Relaxed structures from a DFT study of these cases:
- tetraisopropoxohafnium adsorbed on amorphous TiO2 with 4.1 OH per nm²
- the reaction O-H* + Hf(OiPr)4 → O-Hf(OiPr)3* + iPrOH (Hf(OiPr)4 = tetraisopropoxohafnium) on amorphous TiO2 with 4.1 OH per nm²
- the reaction Hf(OiPr)4 → Hf(OiPr)3* + OiPr* (Hf(OiPr)4 = tetraisopropoxohafnium) on amorphous TiO2 with 4.1 OH per nm²

They can include metastable forms and reference structures, such as a clean host or a free molecule. Learned potentials proposed many of the starting structures, and made any amorphous part.

A slab (C12H34HfO79Ti36), relaxed in r2SCAN+rVV10 with the first 47 atoms held:
162
Lattice="13 0 0 -6.5 11.2583 0 0 0 35" pbc="T T F"
O 7.145 3.862 6
O -3.152 5.491 6.403
O 4.19 3.112 6.476
O 3.922 0.177 6.751
Ti 8.773 4.061 6.781
O -2.293 8.465 6.923
O 9.6 2.466 7.042
Ti 5.65 3.967 7.07
Ti -2.344 6.75 7.476
Ti 3.905 1.723 7.724
O 5.365 5.664 7.66
Ti -2.189 10.043 7.885
O -0.652 6.258 7.987
Ti 9.406 1.253 8.396
O 8.118 4.448 8.43
O 4.618 8.38 8.356
O 4.009 11.092 8.418
O 5.609 2.754 8.466
O 7.615 0.843 8.588
O 2.293 1.978 8.579
O -0.467 9.516 8.633
O -3.709 9.711 8.83
Ti 5.281 6.845 9.042
O 4.681 0.531 9.054
O -3.212 6.684 9.059
O 7.301 7.459 9.077
O 1.489 4.777 9.332
O 6.505 10.214 9.358
Ti 4.756 9.804 9.48
Ti 6.247 1.338 9.596
Ti 8.244 5.801 9.605
Ti 0.102 5.889 9.558
Ti -5.104 9.102 9.731
O 9.808 2.031 9.946
O 3.756 6.204 9.909
Ti 1.299 1.832 10.098
Ti 0.307 9.35 10.187
O 2.165 9.78 10.227
O -0.526 1.768 10.281
O 6.402 5.481 10.282
O 0.693 7.411 10.531
Ti 2.87 4.807 10.566
O -1.097 5.112 10.661
O 4.293 3.589 10.766
O 5.373 8.192 10.752
O -0.17 11.157 10.923
O 1.778 0.325 10.963
O 6.781 2.544 11.077
Ti 10.988 1.438 11.214
O 8.908 5.048 11.157
O -1.385 8.989 11.241
O 1.8 3.081 11.346
O 4.38 10.732 11.303
Ti 5.825 4.234 11.421
O -4.388 8.749 11.421
Ti -2.451 4.948 11.845
Ti 2.643 10.153 11.988
O 1.966 5.516 12.102
O 8.74 0.738 12.195
O 10.642 3.06 12.182
Ti 1.517 7.293 12.282
Ti -2.825 8.585 12.301
O 4.711 5.556 12.373
Ti 5.078 7.478 12.351
O 3.118 8.122 12.356
O 0.917 9.355 12.417
O -2.429 6.775 12.514
Ti -0.758 10.449 12.581
Ti 2.136 0.08 12.725
Ti 7.435 1.876 12.748
O -2.684 10.627 12.717
O 6.829 7.003 12.912
O 11.865 1.195 13.101
Ti 1.838 3.388 13.219
O 6.385 3.853 13.27
O 6.26 0.724 13.496
O 5.438 8.933 13.48
O -5.601 10.306 13.531
O 2.101 1.638 13.595
O -2.215 4.776 13.812
O 0.432 6.829 13.806
Ti -1.507 2.975 13.928
H 0.168 5.897 13.894
Ti 7.356 8.362 13.943
O -1.17 9.111 13.905
Ti 5.286 10.763 13.877
O 0.23 3.666 13.966
O -3.735 8.24 14.034
O 3.452 10.47 14.064
O 3.266 3.982 14.204
Ti 4.812 4.877 14.175
O 8.266 2.489 14.317
Ti -2.897 6.48 14.408
O 4.431 6.615 14.661
H 7.155 0.349 14.93
O 8.491 5.774 14.859
Ti 7.589 4.22 15.037
Ti -0.319 8.23 15.17
O 1.433 8.762 15.222
H 4.075 1.608 15.275
O 10.701 2.449 15.416
H -3.086 10.513 15.533
O -1.625 6.933 15.592
O 5.85 11.105 15.586
O 7.764 0.262 15.695
O 5.931 4.612 15.661
O 6.818 8.114 15.659
H 2.007 0.283 15.845
Ti 2.697 9.922 15.849
H 6.313 10.389 16.046
Ti 8.99 1.896 16.071
Ti 5.147 7.478 16.098
C 2.998 0.007 16.211
C 3.901 1.231 16.292
H 10.995 0.359 16.441
O 4.093 8.901 16.381
O 8.45 3.586 16.5
O 10.042 0.349 16.681
H 2.337 2.668 16.688
O -0.762 9.358 16.725
O 5.143 0.868 16.845
H -1.724 9.392 16.817
C 3.28 2.336 17.127
H 3.956 3.191 17.184
H -3.62 10.823 17.207
H 5.457 5.585 17.497
O 5.137 6.493 17.615
O 1.791 9.812 17.643
Hf 0.126 11.173 17.612
O 7.985 1.48 17.869
H 3.087 1.975 18.142
H 0.918 7.338 18.207
H 3.119 8.433 18.361
H 9.879 3.406 18.502
H 7.409 4.088 18.569
C 2.24 8.967 18.727
H 10.336 1.779 19.059
C 8.213 2.163 19.12
H 6.197 2.93 19.15
C 1.167 7.953 19.074
C 9.658 2.617 19.225
C 7.216 3.296 19.291
H 0.256 8.447 19.419
O -0.44 10.938 19.426
H 3.385 10.572 19.585
H -3.098 10.752 19.642
H -2.34 9.152 19.751
H 8.033 1.415 19.902
H 1.528 7.292 19.865
C 2.655 9.827 19.907
H 9.845 3.017 20.223
H 7.294 3.711 20.299
C -2.503 10.093 20.28
H 1.792 10.337 20.338
C -1.178 10.76 20.61
H 4.556 1.51 20.663
H 3.112 9.204 20.679
H -3.074 9.885 21.187
C 5.132 0.839 21.303
H -0.596 10.095 21.267
H 6.096 1.306 21.511
H 4.597 0.713 22.246

A slab (C12H34HfO79Ti36), relaxed in r2SCAN+rVV10 with the first 47 atoms held:
162
Lattice="13 0 0 -6.5 11.2583 0 0 0 35" pbc="T T F"
O 7.145 3.862 6
O -3.152 5.491 6.403
O 4.19 3.112 6.476
O 3.922 0.177 6.751
Ti 8.773 4.061 6.781
O -2.293 8.465 6.923
O 9.6 2.466 7.042
Ti 5.65 3.967 7.07
Ti -2.344 6.75 7.476
Ti 3.905 1.723 7.724
O 5.365 5.664 7.66
Ti -2.189 10.043 7.885
O -0.652 6.258 7.987
Ti 9.406 1.253 8.396
O 8.118 4.448 8.43
O 4.618 8.38 8.356
O 4.009 11.092 8.418
O 5.609 2.754 8.466
O 7.615 0.843 8.588
O 2.293 1.978 8.579
O -0.467 9.516 8.633
O -3.709 9.711 8.83
Ti 5.281 6.845 9.042
O 4.681 0.531 9.054
O -3.212 6.684 9.059
O 7.301 7.459 9.077
O 1.489 4.777 9.332
O 6.505 10.214 9.358
Ti 4.756 9.804 9.48
Ti 6.247 1.338 9.596
Ti 8.244 5.801 9.605
Ti 0.102 5.889 9.558
Ti -5.104 9.102 9.731
O 9.808 2.031 9.946
O 3.756 6.204 9.909
Ti 1.299 1.832 10.098
Ti 0.307 9.35 10.187
O 2.165 9.78 10.227
O -0.526 1.768 10.281
O 6.402 5.481 10.282
O 0.693 7.411 10.531
Ti 2.87 4.807 10.566
O -1.097 5.112 10.661
O 4.293 3.589 10.766
O 5.373 8.192 10.752
O -0.17 11.157 10.923
O 1.778 0.325 10.963
O 6.778 2.543 11.08
Ti 10.988 1.437 11.214
O 8.908 5.046 11.156
O -1.386 8.988 11.236
O 1.799 3.081 11.346
O 4.378 10.733 11.299
Ti 5.824 4.235 11.422
O -4.39 8.752 11.423
Ti -2.45 4.946 11.845
Ti 2.644 10.151 11.987
O 1.968 5.516 12.102
O 8.739 0.736 12.195
O 10.641 3.058 12.184
Ti 1.518 7.293 12.281
Ti -2.824 8.585 12.299
O 4.711 5.56 12.372
Ti 5.078 7.482 12.353
O 3.12 8.125 12.356
O 0.917 9.355 12.416
O -2.432 6.775 12.511
Ti -0.759 10.448 12.58
Ti 2.137 0.081 12.726
Ti 7.432 1.87 12.748
O -2.683 10.627 12.715
O 6.829 7.006 12.914
O 11.867 1.192 13.1
Ti 1.841 3.388 13.22
O 6.382 3.857 13.273
O 6.259 0.718 13.501
O 5.441 8.94 13.481
O -5.598 10.313 13.542
O 2.114 1.639 13.595
O -2.205 4.778 13.81
O 0.43 6.83 13.799
Ti -1.506 2.973 13.929
H 0.168 5.898 13.89
Ti 7.359 8.366 13.943
O -1.172 9.104 13.895
Ti 5.288 10.767 13.888
O 0.235 3.659 13.97
O -3.733 8.24 14.033
O 3.45 10.474 14.067
O 3.266 3.987 14.207
Ti 4.811 4.885 14.175
O 8.258 2.486 14.316
Ti -2.891 6.481 14.406
O 4.43 6.622 14.657
O 8.498 5.77 14.854
H 7.142 0.338 14.951
Ti 7.587 4.223 15.032
Ti -0.319 8.235 15.169
O 1.443 8.748 15.225
H 4.123 1.627 15.298
O 10.694 2.445 15.409
H -3.05 10.536 15.515
O -1.619 6.937 15.591
O 5.847 11.12 15.596
O 7.762 0.253 15.708
O 5.934 4.627 15.661
O 6.825 8.111 15.659
H 2.042 0.3 15.835
Ti 2.696 9.922 15.844
Ti 8.98 1.892 16.067
Ti 5.151 7.484 16.095
H 6.314 10.41 16.061
C 3.031 0.019 16.203
C 3.932 1.244 16.31
O 4.107 8.914 16.368
H 10.982 0.365 16.463
O 8.446 3.584 16.495
O 10.027 0.352 16.69
H 2.345 2.66 16.689
O -0.761 9.397 16.691
H -1.723 9.471 16.761
O 5.164 0.882 16.885
C 3.288 2.342 17.138
H 3.95 3.207 17.201
H -3.595 10.821 17.191
H 5.452 5.613 17.539
O 5.12 6.518 17.625
Hf 0.144 11.173 17.649
O 1.789 9.795 17.651
O 7.985 1.509 17.895
H 0.802 7.274 17.865
H 6.37 3.563 18.136
H 3.091 1.979 18.151
H 3.029 8.269 18.222
C 2.157 8.787 18.624
H 8.752 3.233 18.687
C 1.04 7.775 18.805
C 8.02 2.474 18.972
C 6.663 3.142 19.098
H 0.135 8.251 19.184
H 5.901 2.42 19.404
H -3.102 10.202 19.447
O -0.492 10.819 19.422
H 1.358 7.01 19.517
H -2.106 8.737 19.498
H 3.346 10.187 19.738
H 6.699 3.942 19.841
C 2.558 9.456 19.923
H 9.463 1.348 20.109
C -2.443 9.599 20.076
C 8.483 1.804 20.25
H 1.707 9.965 20.377
C -1.263 10.441 20.537
H 7.78 1.029 20.559
H 2.934 8.708 20.623
H 4.145 1.032 20.658
H -3.02 9.237 20.929
H 8.556 2.545 21.049
H -0.624 9.831 21.193
C 4.781 0.416 21.298
H 5.633 1.016 21.617
H 4.208 0.131 22.182

A slab (C12H34HfO79Ti36), relaxed in r2SCAN+rVV10 with the first 47 atoms held:
162
Lattice="13 0 0 -6.5 11.2583 0 0 0 35" pbc="T T F"
O 7.145 3.862 6
O -3.152 5.491 6.403
O 4.19 3.112 6.476
O 3.922 0.177 6.751
Ti 8.773 4.061 6.781
O -2.293 8.465 6.923
O 9.6 2.466 7.042
Ti 5.65 3.967 7.07
Ti -2.344 6.75 7.476
Ti 3.905 1.723 7.724
O 5.365 5.664 7.66
Ti -2.189 10.043 7.885
O -0.652 6.258 7.987
Ti 9.406 1.253 8.396
O 8.118 4.448 8.43
O 4.618 8.38 8.356
O 4.009 11.092 8.418
O 5.609 2.754 8.466
O 7.615 0.843 8.588
O 2.293 1.978 8.579
O -0.467 9.516 8.633
O -3.709 9.711 8.83
Ti 5.281 6.845 9.042
O 4.681 0.531 9.054
O -3.212 6.684 9.059
O 7.301 7.459 9.077
O 1.489 4.777 9.332
O 6.505 10.214 9.358
Ti 4.756 9.804 9.48
Ti 6.247 1.338 9.596
Ti 8.244 5.801 9.605
Ti 0.102 5.889 9.558
Ti -5.104 9.102 9.731
O 9.808 2.031 9.946
O 3.756 6.204 9.909
Ti 1.299 1.832 10.098
Ti 0.307 9.35 10.187
O 2.165 9.78 10.227
O -0.526 1.768 10.281
O 6.402 5.481 10.282
O 0.693 7.411 10.531
Ti 2.87 4.807 10.566
O -1.097 5.112 10.661
O 4.293 3.589 10.766
O 5.373 8.192 10.752
O -0.17 11.157 10.923
O 1.778 0.325 10.963
O 6.774 2.557 11.072
Ti 10.991 1.421 11.205
O 8.89 5.036 11.154
O -1.401 8.987 11.236
O 1.81 3.087 11.337
O 4.374 10.715 11.294
Ti 5.815 4.252 11.437
O -4.383 8.772 11.428
Ti -2.46 4.951 11.829
Ti 2.645 10.133 11.966
O 8.757 0.72 12.147
O 10.692 3.062 12.136
O 1.983 5.525 12.099
Ti 1.515 7.298 12.287
Ti -2.821 8.581 12.319
O 4.726 5.585 12.382
Ti 5.084 7.513 12.371
O 3.118 8.141 12.374
O 0.909 9.345 12.405
O -2.457 6.767 12.515
Ti -0.765 10.449 12.598
Ti 2.126 0.075 12.733
Ti 7.448 1.837 12.69
O -2.688 10.639 12.724
O 6.814 7.04 12.964
O 11.884 1.19 13.09
Ti 1.877 3.392 13.204
O 6.373 3.86 13.308
O 6.285 0.713 13.5
O 5.404 8.987 13.506
O 2.096 1.645 13.586
O -5.589 10.325 13.6
O -2.211 4.76 13.774
O 0.458 6.823 13.818
Ti -1.429 2.996 13.854
O 0.269 3.726 13.929
H 0.216 5.884 13.906
O -1.208 9.087 13.875
Ti 7.333 8.407 14.004
Ti 5.242 10.796 13.968
O -3.778 8.176 14.059
O 8.384 2.527 14.156
O 3.292 3.988 14.192
Ti 4.819 4.908 14.193
O 3.425 10.604 14.174
Ti -2.934 6.433 14.417
O 4.419 6.637 14.689
O 8.523 5.606 14.982
H 7.051 0.422 15.148
Ti 7.531 4.12 15.061
H 4.046 1.494 15.175
Ti -0.357 8.217 15.164
O 1.376 8.842 15.21
O 10.821 2.46 15.37
O -1.642 6.875 15.554
H -3.068 10.395 15.594
O 5.916 4.611 15.689
O 6.776 8.121 15.703
O 5.808 11.143 15.677
H 2.017 0.183 15.85
O 7.738 0.345 15.84
Ti 9.132 1.851 15.817
Ti 2.598 9.954 15.953
Ti 5.092 7.512 16.142
H 6.408 10.518 16.106
C 3.905 1.163 16.214
C -3.487 11.187 16.22
O 4.012 8.921 16.415
O 8.282 3.227 16.537
H 2.33 2.604 16.561
H 10.939 0.384 16.657
O 5.17 0.848 16.739
O -0.791 9.209 16.728
O 9.969 0.429 16.805
C 3.282 2.301 17.005
H 3.95 3.164 17.019
H -1.587 8.956 17.212
H -3.581 10.809 17.243
H 5.403 5.634 17.651
O 5.059 6.538 17.659
O 1.744 9.846 17.719
H 1.509 7.186 17.827
Hf -0.05 11.106 17.793
H 3.099 1.982 18.034
H 6.65 3.75 18.33
H 3.253 8.757 18.57
C 1.407 7.698 18.787
C 2.209 8.986 18.792
O 7.216 1.221 18.892
H 9.075 3.197 18.905
H 0.35 7.901 18.97
O -1.14 10.261 19.174
H 5.339 3.055 19.298
C 6.367 3.42 19.332
H 1.778 7.026 19.563
C 7.312 2.312 19.776
C 8.755 2.785 19.863
H -3.633 10.825 19.942
H 6.415 4.27 20.016
H 3.875 1.02 20.068
H 9.412 1.956 20.126
C 2.144 9.725 20.113
H 2.693 10.664 20.052
H 1.113 9.942 20.396
C 3.664 0.046 20.516
C -1.589 10.436 20.5
H 8.856 3.562 20.624
H -2.608 8.541 20.563
H 7.001 1.96 20.771
H 2.59 9.106 20.895
H -0.925 8.472 21.108
C -1.836 9.073 21.125
H -0.801 10.952 21.072
H 3.31 0.204 21.537
H -2.166 9.172 22.16

A slab (C12H34HfO79Ti36), relaxed in r2SCAN+rVV10 with the first 47 atoms held:
162
Lattice="13 0 0 -6.5 11.2583 0 0 0 35" pbc="T T F"
O 7.145 3.862 6
O -3.152 5.491 6.403
O 4.19 3.112 6.476
O 3.922 0.177 6.751
Ti 8.773 4.061 6.781
O -2.293 8.465 6.923
O 9.6 2.466 7.042
Ti 5.65 3.967 7.07
Ti -2.344 6.75 7.476
Ti 3.905 1.723 7.724
O 5.365 5.664 7.66
Ti -2.189 10.043 7.885
O -0.652 6.258 7.987
Ti 9.406 1.253 8.396
O 8.118 4.448 8.43
O 4.618 8.38 8.356
O 4.009 11.092 8.418
O 5.609 2.754 8.466
O 7.615 0.843 8.588
O 2.293 1.978 8.579
O -0.467 9.516 8.633
O -3.709 9.711 8.83
Ti 5.281 6.845 9.042
O 4.681 0.531 9.054
O -3.212 6.684 9.059
O 7.301 7.459 9.077
O 1.489 4.777 9.332
O 6.505 10.214 9.358
Ti 4.756 9.804 9.48
Ti 6.247 1.338 9.596
Ti 8.244 5.801 9.605
Ti 0.102 5.889 9.558
Ti -5.104 9.102 9.731
O 9.808 2.031 9.946
O 3.756 6.204 9.909
Ti 1.299 1.832 10.098
Ti 0.307 9.35 10.187
O 2.165 9.78 10.227
O -0.526 1.768 10.281
O 6.402 5.481 10.282
O 0.693 7.411 10.531
Ti 2.87 4.807 10.566
O -1.097 5.112 10.661
O 4.293 3.589 10.766
O 5.373 8.192 10.752
O -0.17 11.157 10.923
O 1.778 0.325 10.963
O 6.777 2.542 11.087
Ti 10.988 1.44 11.214
O 8.91 5.049 11.157
O -1.388 8.986 11.238
O 1.794 3.08 11.35
O 4.373 10.741 11.291
Ti 5.824 4.232 11.421
O -4.4 8.744 11.426
Ti -2.447 4.945 11.845
Ti 2.648 10.147 11.984
O 1.959 5.525 12.088
O 8.732 0.731 12.206
O 10.631 3.055 12.194
O 4.705 5.576 12.342
Ti 1.521 7.299 12.277
O 3.124 8.139 12.349
Ti -2.831 8.581 12.295
Ti 5.079 7.495 12.359
O 0.917 9.351 12.411
O -2.428 6.774 12.507
Ti -0.758 10.438 12.581
Ti 2.151 0.096 12.732
O -2.684 10.612 12.717
Ti 7.421 1.854 12.756
O 6.827 7.003 12.928
O 11.871 1.192 13.105
Ti 1.836 3.384 13.224
O 6.346 3.862 13.288
O 6.245 0.706 13.51
O 5.471 8.971 13.457
O 2.168 1.648 13.613
O -5.567 10.332 13.571
O -2.163 4.788 13.802
O 0.435 6.828 13.796
Ti -1.519 2.971 13.939
H 0.156 5.901 13.879
Ti 7.37 8.374 13.938
O -1.156 9.111 13.915
Ti 5.3 10.779 13.904
O 0.232 3.626 13.986
O -3.724 8.229 14.035
Ti 4.792 4.935 14.144
O 3.461 10.481 14.069
O 3.233 4.065 14.184
O 8.222 2.483 14.325
Ti -2.868 6.48 14.409
O 4.404 6.686 14.586
O 8.545 5.724 14.864
H 7.11 0.288 14.997
Ti 7.553 4.234 15.042
Ti -0.289 8.23 15.17
O 1.479 8.735 15.207
O 10.644 2.459 15.41
H -2.915 10.896 15.539
H 4.071 2.166 15.587
O 5.923 4.777 15.642
O -1.596 6.935 15.591
O 6.841 8.082 15.648
O 5.855 11.14 15.615
O 7.725 0.234 15.759
Ti 2.727 9.905 15.837
Ti 8.937 1.88 16.073
Ti 5.165 7.45 16.067
H 6.252 10.401 16.098
H 2.006 0.084 16.194
O 4.169 8.918 16.32
H 2.553 2.543 16.405
H 10.97 0.373 16.451
O 8.336 3.546 16.526
C -3.473 11.066 16.467
C 3.592 2.249 16.564
O 10.015 0.342 16.678
O -0.698 9.384 16.706
H -1.654 9.52 16.744
H -3.529 10.127 17.031
H 4.098 3.028 17.137
C 3.685 0.919 17.277
O 5.04 0.625 17.512
H 5.384 5.627 17.578
O 5.056 6.535 17.631
O 1.868 9.672 17.671
H 0.647 7.209 17.78
Hf 0.248 11.043 17.802
O 8.015 1.442 17.917
H 2.97 7.969 17.973
H 3.181 0.99 18.252
C 2.207 8.533 18.508
H 8.946 3.096 18.68
H 6.518 3.449 18.71
C 1.012 7.624 18.721
C 8.297 2.296 19.048
H 0.194 8.15 19.212
H 1.316 6.785 19.351
C 7.004 2.922 19.532
H -2.415 9.416 19.523
H 3.647 9.699 19.596
H 9.948 1.079 19.701
O -0.094 10.658 19.669
C 2.81 9.031 19.806
H 6.321 2.156 19.907
C 9.037 1.512 20.115
H 4.754 0.418 20.32
H 7.201 3.632 20.338
H 3.183 8.184 20.385
H 2.066 9.567 20.396
H 8.414 0.706 20.504
C -2.047 9.57 20.54
C -1.151 10.795 20.602
H -1.493 8.678 20.844
H 9.308 2.174 20.94
H -2.907 9.684 21.203
H 6.544 0.648 22.021
C -0.575 11.009 21.991
H 0.042 10.154 22.275
H -1.374 11.119 22.727

A slab (C12H34HfO79Ti36), relaxed in r2SCAN+rVV10 with the first 47 atoms held:
162
Lattice="13 0 0 -6.5 11.2583 0 0 0 35" pbc="T T F"
O 7.145 3.862 6
O -3.152 5.491 6.403
O 4.19 3.112 6.476
O 3.922 0.177 6.751
Ti 8.773 4.061 6.781
O -2.293 8.465 6.923
O 9.6 2.466 7.042
Ti 5.65 3.967 7.07
Ti -2.344 6.75 7.476
Ti 3.905 1.723 7.724
O 5.365 5.664 7.66
Ti -2.189 10.043 7.885
O -0.652 6.258 7.987
Ti 9.406 1.253 8.396
O 8.118 4.448 8.43
O 4.618 8.38 8.356
O 4.009 11.092 8.418
O 5.609 2.754 8.466
O 7.615 0.843 8.588
O 2.293 1.978 8.579
O -0.467 9.516 8.633
O -3.709 9.711 8.83
Ti 5.281 6.845 9.042
O 4.681 0.531 9.054
O -3.212 6.684 9.059
O 7.301 7.459 9.077
O 1.489 4.777 9.332
O 6.505 10.214 9.358
Ti 4.756 9.804 9.48
Ti 6.247 1.338 9.596
Ti 8.244 5.801 9.605
Ti 0.102 5.889 9.558
Ti -5.104 9.102 9.731
O 9.808 2.031 9.946
O 3.756 6.204 9.909
Ti 1.299 1.832 10.098
Ti 0.307 9.35 10.187
O 2.165 9.78 10.227
O -0.526 1.768 10.281
O 6.402 5.481 10.282
O 0.693 7.411 10.531
Ti 2.87 4.807 10.566
O -1.097 5.112 10.661
O 4.293 3.589 10.766
O 5.373 8.192 10.752
O -0.17 11.157 10.923
O 1.778 0.325 10.963
O 6.775 2.568 11.092
Ti 10.988 1.424 11.193
O 8.886 5.026 11.151
O 1.804 3.084 11.34
O -1.372 8.977 11.294
O 4.394 10.722 11.272
Ti 5.804 4.259 11.446
O -4.4 8.762 11.435
Ti -2.467 4.949 11.823
Ti 2.675 10.124 11.944
O 10.704 3.056 12.13
O 1.959 5.516 12.099
O 8.789 0.716 12.16
Ti 1.518 7.3 12.286
Ti -2.839 8.578 12.324
O 4.678 5.6 12.358
Ti 5.076 7.513 12.361
O 3.134 8.135 12.354
O 0.956 9.327 12.428
O -2.474 6.762 12.514
Ti 2.179 0.107 12.729
Ti 7.451 1.802 12.68
Ti -0.727 10.342 12.703
O -2.691 10.587 12.768
O 6.804 7.014 12.97
O 11.93 1.205 13.08
Ti 1.86 3.411 13.208
O 6.286 3.908 13.333
O 5.464 9.026 13.429
O 6.289 0.695 13.503
O 2.18 1.669 13.589
O -5.569 10.378 13.618
O -2.284 4.737 13.771
Ti -1.463 3.029 13.866
O 0.251 3.711 13.945
O 0.523 6.895 13.864
Ti 5.443 10.838 13.916
Ti 7.329 8.403 13.968
O -1.096 9.094 14.008
O 3.505 10.542 14.043
O 8.338 2.604 14.138
H 0.367 5.954 14.052
O -3.779 8.212 14.053
O 3.212 4.078 14.232
Ti 4.752 4.973 14.187
Ti -3.013 6.428 14.394
O 4.398 6.74 14.634
O 8.419 5.641 14.942
H 7.117 0.399 15.045
Ti 7.433 4.162 15.042
O 10.777 2.433 15.357
Ti -0.209 8.163 15.407
O 1.39 9.038 15.391
O -1.755 6.772 15.547
O 7.873 0.409 15.663
O 5.82 4.657 15.694
O 6.732 8.204 15.659
Ti 2.76 10.156 15.666
O 5.809 11.162 15.664
Ti 9.056 1.941 15.821
Ti 5.034 7.628 16.103
H 6.297 10.476 16.143
H 2.405 6.931 16.402
O 8.166 3.28 16.543
O 3.996 9.048 16.452
H 1.641 4.563 16.586
O 0.404 6.877 16.749
H -2.003 9.343 16.695
O 9.858 0.434 16.862
H 10.829 0.449 16.9
O -1.167 8.901 16.885
H -0.605 2.456 17.22
C 1.741 6.627 17.22
H 7.642 6.781 17.346
H 5.422 5.678 17.376
C 1.903 5.143 17.473
O 5.064 6.563 17.557
H 2.937 4.925 17.748
Hf -1.553 6.714 17.794
O -3.433 7.169 17.82
O -1.541 4.793 17.988
H -5.105 9.163 18.01
C 8.229 7.046 18.231
C -0.693 2.56 18.301
H 10.256 3.195 18.342
H 1.25 4.834 18.291
H 1.798 8.512 18.279
C 2.026 7.459 18.456
H 12.056 1.586 18.732
H 0.276 2.862 18.701
C -1.762 3.581 18.665
H 3.076 7.366 18.729
H 8.434 4.99 18.846
C 7.739 8.385 18.76
H 6.677 8.338 19.01
C 8.084 5.937 19.26
H 1.406 7.113 19.283
H -0.545 9.913 19.421
O -0.976 7.301 19.529
H 7.038 5.824 19.556
H -4.704 8.659 19.66
H -2.225 9.636 19.898
C -1.806 3.819 20.167
H 8.672 6.171 20.151
C -1.187 9.583 20.238
H -2.583 4.539 20.421
H -0.846 4.22 20.502
C -0.851 8.155 20.637
H 10.998 2.888 20.702
H 0.198 8.121 20.971
H -1.063 10.263 21.083
H -2.785 7.695 21.46
C -1.737 7.652 21.765
H -1.492 6.618 22.011
H -1.612 8.264 22.661

A slab (C12H34HfO79Ti36), relaxed in r2SCAN+rVV10 with the first 47 atoms held:
162
Lattice="13 0 0 -6.5 11.2583 0 0 0 35" pbc="T T F"
O 7.145 3.862 6
O -3.152 5.491 6.403
O 4.19 3.112 6.476
O 3.922 0.177 6.751
Ti 8.773 4.061 6.781
O -2.293 8.465 6.923
O 9.6 2.466 7.042
Ti 5.65 3.967 7.07
Ti -2.344 6.75 7.476
Ti 3.905 1.723 7.724
O 5.365 5.664 7.66
Ti -2.189 10.043 7.885
O -0.652 6.258 7.987
Ti 9.406 1.253 8.396
O 8.118 4.448 8.43
O 4.618 8.38 8.356
O 4.009 11.092 8.418
O 5.609 2.754 8.466
O 7.615 0.843 8.588
O 2.293 1.978 8.579
O -0.467 9.516 8.633
O -3.709 9.711 8.83
Ti 5.281 6.845 9.042
O 4.681 0.531 9.054
O -3.212 6.684 9.059
O 7.301 7.459 9.077
O 1.489 4.777 9.332
O 6.505 10.214 9.358
Ti 4.756 9.804 9.48
Ti 6.247 1.338 9.596
Ti 8.244 5.801 9.605
Ti 0.102 5.889 9.558
Ti -5.104 9.102 9.731
O 9.808 2.031 9.946
O 3.756 6.204 9.909
Ti 1.299 1.832 10.098
Ti 0.307 9.35 10.187
O 2.165 9.78 10.227
O -0.526 1.768 10.281
O 6.402 5.481 10.282
O 0.693 7.411 10.531
Ti 2.87 4.807 10.566
O -1.097 5.112 10.661
O 4.293 3.589 10.766
O 5.373 8.192 10.752
O -0.17 11.157 10.923
O 1.778 0.325 10.963
O 6.776 2.557 11.072
Ti 10.991 1.423 11.205
O 8.891 5.037 11.155
O -1.4 8.987 11.235
O 1.81 3.087 11.337
O 4.374 10.717 11.293
Ti 5.816 4.251 11.436
O -4.383 8.771 11.427
Ti -2.46 4.953 11.829
Ti 2.645 10.133 11.966
O 8.755 0.721 12.149
O 10.691 3.063 12.137
O 1.983 5.524 12.1
Ti 1.515 7.298 12.287
Ti -2.82 8.583 12.318
O 4.725 5.584 12.38
Ti 5.084 7.513 12.371
O 3.117 8.142 12.373
O 0.909 9.346 12.405
O -2.455 6.768 12.515
Ti -0.763 10.45 12.597
Ti 2.128 0.079 12.733
Ti 7.449 1.841 12.693
O -2.688 10.639 12.723
O 6.815 7.041 12.962
O 11.883 1.191 13.092
Ti 1.877 3.395 13.204
O 6.373 3.861 13.307
O 6.285 0.714 13.501
O 5.407 8.989 13.501
O 2.1 1.648 13.587
O -5.587 10.328 13.597
O -2.21 4.762 13.776
O 0.458 6.824 13.818
Ti -1.431 2.998 13.855
O 0.269 3.726 13.929
H 0.214 5.886 13.905
O -1.207 9.089 13.876
Ti 7.334 8.409 14
Ti 5.242 10.797 13.967
O -3.777 8.179 14.059
O 8.382 2.53 14.162
O 3.292 3.991 14.194
Ti 4.82 4.909 14.19
O 3.426 10.601 14.17
Ti -2.932 6.436 14.417
O 4.42 6.641 14.682
O 8.524 5.612 14.982
H 7.058 0.415 15.133
Ti 7.535 4.125 15.064
H 4.034 1.483 15.198
Ti -0.353 8.221 15.165
O 1.38 8.843 15.208
O 10.818 2.461 15.371
O -1.641 6.88 15.555
H -3.077 10.384 15.615
O 5.916 4.615 15.688
O 6.777 8.124 15.7
O 5.81 11.141 15.676
O 7.737 0.345 15.834
Ti 9.129 1.855 15.824
H 2.004 0.168 15.86
Ti 2.601 9.957 15.952
Ti 5.094 7.513 16.137
H 6.379 10.496 16.117
C 3.888 1.153 16.236
C -3.502 11.176 16.237
O 4.016 8.923 16.409
O 8.286 3.236 16.542
H 10.94 0.387 16.65
H 2.302 2.582 16.576
O -0.783 9.218 16.728
O 9.971 0.43 16.805
O 5.149 0.841 16.772
C 3.256 2.291 17.021
H 3.915 3.16 17.03
H -1.599 8.977 17.183
H -3.603 10.799 17.261
H 5.407 5.642 17.652
O 5.058 6.544 17.657
O 1.751 9.846 17.716
Hf -0.038 11.119 17.798
H 1.517 7.19 17.853
H 6.236 3.55 18.049
H 3.078 1.977 18.053
H 3.269 8.765 18.56
O 7.291 1.279 18.793
C 1.425 7.711 18.809
C 2.228 8.997 18.792
H 0.37 7.92 18.999
H 8.394 2.947 19.134
C 6.312 3.443 19.132
O -1.076 10.297 19.222
C 7.453 2.498 19.475
H 5.365 3.042 19.504
H 6.474 4.424 19.584
H 1.802 7.047 19.589
H -3.578 10.951 19.905
H 2.733 10.69 20.021
C 2.182 9.753 20.105
H 4.009 1.069 20.154
H -2.722 8.577 20.412
H 1.155 9.978 20.398
C 3.719 0.089 20.539
C -1.589 10.405 20.529
H 2.636 9.145 20.889
C 7.542 2.239 20.971
H -1.077 8.368 21.032
C -1.95 9.021 21.045
H 8.348 1.538 21.193
H -0.805 10.829 21.176
H 6.603 1.812 21.333
H 7.73 3.168 21.513
H 3.327 0.215 21.55
H -2.328 9.073 22.067
